Relaxed crystal structures

TiTeSe (P3m1), relaxed in r2SCAN+D4:
{"group": "P3m1", "cell": {"a": 3.661, "c": 6.494}, "sites": [["Ti", "1a", 0, 0, 0], ["Te", "1b", "1/3", "2/3", 0.2796], ["Se", "1c", "2/3", "1/3", 0.785]]}

TiTeSe (P21/m), relaxed in r2SCAN+D4:
{"group": "P2_1/m", "cell": {"a": 6.369, "b": 3.653, "c": 6.604, "beta": 92.4}, "sites": [["Ti", "2e", 0.236, 0.25, 0.0051], ["Te", "2e", 0.593, 0.25, 0.2604], ["Se", "2e", 0.9058, 0.25, 0.7728]]}

TiTeSe (P21/m), relaxed in r2SCAN+rVV10:
{"group": "P2_1/m", "cell": {"a": 6.356, "b": 3.648, "c": 6.516, "beta": 92.14}, "sites": [["Ti", "2e", 0.2357, 0.25, 0.0055], ["Te", "2e", 0.5921, 0.25, 0.2635], ["Se", "2e", 0.9071, 0.25, 0.7685]]}

NbTeSe (R3m), relaxed in r2SCAN+D4:
{"group": "R3m", "cell": {"a": 3.592, "c": 20.257}, "sites": [["Nb", "3a", 0, 0, 0], ["Te", "3a", 0, 0, 0.4273], ["Se", "3a", 0, 0, 0.2556]]}

NbTeSe (P21/m), relaxed in r2SCAN+D4:
{"group": "P2_1/m", "cell": {"a": 6.634, "b": 3.502, "c": 6.349, "beta": 90.22}, "sites": [["Nb", "2e", 0.1892, 0.25, 0.0074], ["Te", "2e", 0.5696, 0.25, 0.2432], ["Se", "2e", 0.9125, 0.25, 0.7202]]}

NbTeSe (P3m1), no spin, relaxed in r2SCAN+D4:
{"group": "P3m1", "cell": {"a": 3.595, "c": 6.647}, "sites": [["Nb", "1a", 0, 0, 0], ["Te", "1b", "1/3", "2/3", 0.2832], ["Se", "1c", "2/3", "1/3", 0.7633]]}

PtTeSe (P3m1), relaxed in r2SCAN+D4:
{"group": "P3m1", "cell": {"a": 3.905, "c": 5.181}, "sites": [["Pt", "1a", 0, 0, 0], ["Te", "1b", "1/3", "2/3", 0.2676], ["Se", "1c", "2/3", "1/3", 0.7561]]}

PtTeSe (P21/m), relaxed in r2SCAN+D4:
{"group": "P2_1/m", "cell": {"a": 6.733, "b": 3.897, "c": 5.319, "beta": 90.63}, "sites": [["Pt", "2e", 0.2417, 0.25, 0.0048], ["Te", "2e", 0.5886, 0.25, 0.2544], ["Se", "2e", 0.9174, 0.25, 0.7548]]}

SbTe2Se6 (C2/m), relaxed in r2SCAN+D4:
{"group": "C2/m", "cell": {"a": 16.975, "b": 3.882, "c": 7.704, "beta": 102.23}, "sites": [["Sb", "2a", 0, 0, 0], ["Te", "4i", 0.3335, 0, 0.6676], ["Se", "4i", 0.1692, 0, 0.0725], ["Se", "4i", 0.1647, 0, 0.5967], ["Se", "4i", 0.4963, 0, 0.2592]]}
